Relaxed point defects in NaAlO2 (Pbca)

Each is one defect in a periodic cell, named by the atoms that it adds and removes. Nearby atoms may have rearranged, and its site needn't be the most stable one. Unless it was free, the lattice is the bulk crystal's, which may come from another functional.

F in place of one O atom (Al32FNa32O63, charge -1), loosely relaxed in r2SCAN:
128
Lattice="10.304 0 0 0 10.3503 0 0 0 14.4001" pbc="T T T"
O 5.257 1.94 0.03
O 7.617 7.062 0.102
Na 3.957 0.038 0.837
Na 3.753 5.234 0.797
Na 9.182 0.108 0.858
Al 1.294 2.752 0.871
Al 6.489 2.839 0.914
Na 8.901 5.252 0.873
Al 1.257 7.97 0.942
Al 6.399 7.989 0.98
O 0.491 4.208 1.446
O 7.195 9.489 1.441
O 5.712 4.324 1.452
O 2.031 9.452 1.463
O 1.805 1.796 2.218
O 0.679 6.937 2.235
O 7.058 1.891 2.272
O 5.889 7.069 2.393
Na 3.898 2.786 2.514
Na 9.168 2.847 2.643
Na 8.989 8.191 2.649
Al 6.634 0.236 2.71
Al 1.105 5.293 2.679
Al 6.253 5.379 2.759
O 4.91 0.003 2.928
Al 1.571 0.13 2.873
O 2.822 4.952 2.913
O 7.961 5.005 3.026
Na 3.692 8.105 2.977
O 10.083 10.338 3.001
F 1.88 9.074 4.031
O 0.282 5.05 4.231
O 5.392 4.98 4.24
O 7.491 10.193 4.194
Na 6.702 2.907 4.44
Al 9.176 0.285 4.472
Al 4.043 0.382 4.459
Na 1.39 2.789 4.491
Al 3.658 5.202 4.454
Al 8.869 5.416 4.478
Na 6.401 8.111 4.547
Na 0.915 7.348 4.652
O 9.384 2.001 4.828
O 8.618 7.142 4.79
O 3.172 6.777 5.033
O 4.932 1.716 5.255
O 4.516 9.319 5.497
O 3.117 4.024 5.634
O 8.32 4.435 5.834
O 9.696 9.638 5.83
Al 3.795 7.898 6.222
Al 8.997 8.081 6.235
Na 1.537 10.248 6.203
Na 6.433 0.166 6.276
Al 9.033 2.885 6.294
Al 3.989 2.691 6.369
Na 1.294 5.118 6.412
Na 6.277 5.182 6.405
O 5.047 7.053 7.137
O 10.236 7.137 7.076
O 7.833 2.009 7.229
O 0.156 3.277 7.244
O 7.584 8.479 7.195
O 2.776 1.843 7.339
O 2.533 8.458 7.327
O 5.202 3.404 7.458
Na 8.863 0.048 7.959
Na 9.166 5.234 7.99
Na 3.985 5.193 8.069
Al 1.267 7.559 8.143
Al 6.403 7.568 8.123
Na 3.768 10.26 8.072
Al 1.319 2.34 8.183
Al 6.455 2.443 8.224
O 1.985 6.019 8.616
O 0.499 0.887 8.722
O 5.697 0.92 8.683
O 7.198 6.098 8.678
O 5.871 8.506 9.511
O 1.751 3.302 9.599
O 6.979 3.342 9.643
O 0.76 8.455 9.566
Na 3.902 2.309 9.773
Na 9.108 2.316 9.851
Al 1.424 4.994 9.94
Na 3.732 7.522 9.859
Na 8.885 7.531 9.924
Al 6.268 10.169 9.93
Al 6.613 5.036 9.961
Al 1.094 10.142 9.96
O 7.991 0.121 10.14
O 2.81 0.149 10.184
O 4.903 5.418 10.188
O 10.028 5.41 10.163
O 5.414 0.15 11.438
O 2.316 5.383 11.411
O 0.241 0.11 11.472
O 7.468 5.431 11.451
Na 1.349 2.27 11.75
Na 6.489 2.304 11.732
Al 4.023 5.009 11.658
Al 9.173 5.042 11.659
Na 6.284 7.526 11.726
Al 3.698 10.165 11.666
Al 8.817 10.169 11.668
Na 1.193 7.491 11.776
O 4.365 3.316 12.011
O 9.539 3.356 12.001
O 3.356 8.48 12.047
O 8.413 8.512 12.106
O 3.128 0.887 12.943
O 8.212 0.95 12.875
O 9.753 6.1 12.945
O 4.595 6.048 12.963
Al 3.882 2.398 13.429
Al 9.019 2.422 13.39
Al 3.835 7.557 13.46
Al 8.964 7.579 13.49
Na 1.387 5.146 13.561
Na 6.573 5.194 13.586
Na 1.192 10.301 13.618
Na 6.327 10.328 13.607
O 0.106 1.891 14.309
O 2.668 3.317 14.309
O 7.835 3.35 14.301
O 5.055 8.464 14.345
O 2.433 7.063 14.393
O 10.177 8.499 14.369

F in place of one O atom (Al32FNa32O63, atomic moments summing to 0.4 μB), loosely relaxed in r2SCAN:
128
Lattice="10.304 0 0 0 10.3503 0 0 0 14.4001" pbc="T T T"
O 5.272 1.918 0.024
O 0.088 1.86 0.053
O 7.606 7.069 0.096
Na 3.969 0.022 0.793
Na 9.056 0.053 0.786
Na 3.75 5.226 0.797
Na 8.908 5.231 0.842
Al 6.482 2.828 0.923
Al 1.234 7.934 0.887
Al 1.3 2.757 0.956
Al 6.371 7.981 0.96
O 2.009 9.437 1.374
O 7.11 9.499 1.445
O 0.512 4.231 1.494
O 5.71 4.318 1.458
O 1.801 1.788 2.343
O 7.009 1.887 2.305
O 0.74 6.997 2.283
O 5.885 7.072 2.384
Al 1.384 0.119 2.628
Na 3.944 2.83 2.553
Na 9.114 2.882 2.626
Na 8.896 8.064 2.599
Al 6.569 0.234 2.724
Al 1.126 5.333 2.72
Al 6.263 5.386 2.751
Na 3.761 8.091 2.845
O 2.838 4.968 2.933
O 9.999 10.192 2.948
O 4.82 0.019 2.957
O 7.98 5.031 2.998
F 2.197 9.666 4.023
O 5.41 5.017 4.246
O 7.434 10.181 4.206
O 0.291 5.074 4.252
Al 9.136 0.221 4.447
Al 4.121 0.355 4.546
Na 6.703 2.931 4.455
Al 3.678 5.265 4.461
Al 8.873 5.41 4.473
Na 1.358 2.886 4.569
Na 1 7.702 4.567
Na 6.399 8.057 4.594
O 9.428 1.926 4.803
O 8.567 7.115 4.807
O 3.196 6.891 4.944
O 4.925 1.762 5.235
O 4.566 9.344 5.571
O 3.147 4.121 5.685
O 8.309 4.376 5.784
O 9.743 9.552 5.753
Al 3.805 7.912 6.236
Al 8.989 8.037 6.243
Na 6.466 0.153 6.341
Al 9.042 2.841 6.256
Na 1.432 0.014 6.423
Al 3.989 2.732 6.366
Na 1.261 5.184 6.401
Na 6.294 5.174 6.41
O 5.04 7.042 7.142
O 10.215 7.115 7.11
O 7.844 1.972 7.202
O 0.168 3.267 7.188
O 7.587 8.479 7.202
O 2.769 1.858 7.3
O 2.499 8.47 7.284
O 5.219 3.394 7.46
Na 8.852 0.017 7.99
Na 9.159 5.182 7.994
Na 3.993 5.178 8.083
Al 1.262 7.559 8.146
Al 6.403 7.56 8.131
Na 3.771 10.269 8.08
Al 1.325 2.362 8.162
Al 6.477 2.424 8.213
O 2.004 6.038 8.63
O 0.521 0.876 8.666
O 5.71 0.905 8.664
O 7.205 6.092 8.686
O 5.871 8.502 9.515
O 1.767 3.307 9.574
O 7.01 3.319 9.629
O 0.764 8.466 9.561
Na 3.938 2.316 9.785
Na 9.121 2.298 9.9
Al 1.436 4.994 9.936
Na 3.747 7.485 9.873
Na 8.912 7.486 9.905
Al 1.095 10.154 9.945
Al 6.263 10.169 9.933
Al 6.633 5.008 9.961
O 7.98 0.147 10.153
O 2.802 0.182 10.189
O 4.922 5.381 10.195
O 10.034 5.368 10.17
O 0.229 0.146 11.442
O 5.401 0.163 11.432
O 2.321 5.37 11.412
O 7.48 5.371 11.465
Na 1.406 2.262 11.689
Al 4.027 4.99 11.658
Al 9.19 5.006 11.676
Na 6.291 7.48 11.688
Al 3.688 10.163 11.665
Al 8.815 10.164 11.666
Na 6.489 2.304 11.751
Na 1.194 7.471 11.768
O 4.329 3.295 12.029
O 3.351 8.471 12.024
O 9.602 3.336 12.069
O 8.419 8.496 12.076
O 8.247 0.917 12.922
O 3.119 0.861 12.967
O 4.601 6.034 12.957
O 9.754 6.082 12.957
Al 9.048 2.395 13.443
Al 3.82 7.536 13.432
Al 3.876 2.373 13.452
Na 1.387 5.087 13.545
Al 8.947 7.561 13.463
Na 6.57 5.179 13.598
Na 1.144 10.308 13.573
Na 6.305 10.308 13.574
O 7.849 3.327 14.333
O 2.685 3.265 14.396
O 2.41 7.031 14.354
O 5.008 8.446 14.352
O 10.148 8.483 14.356
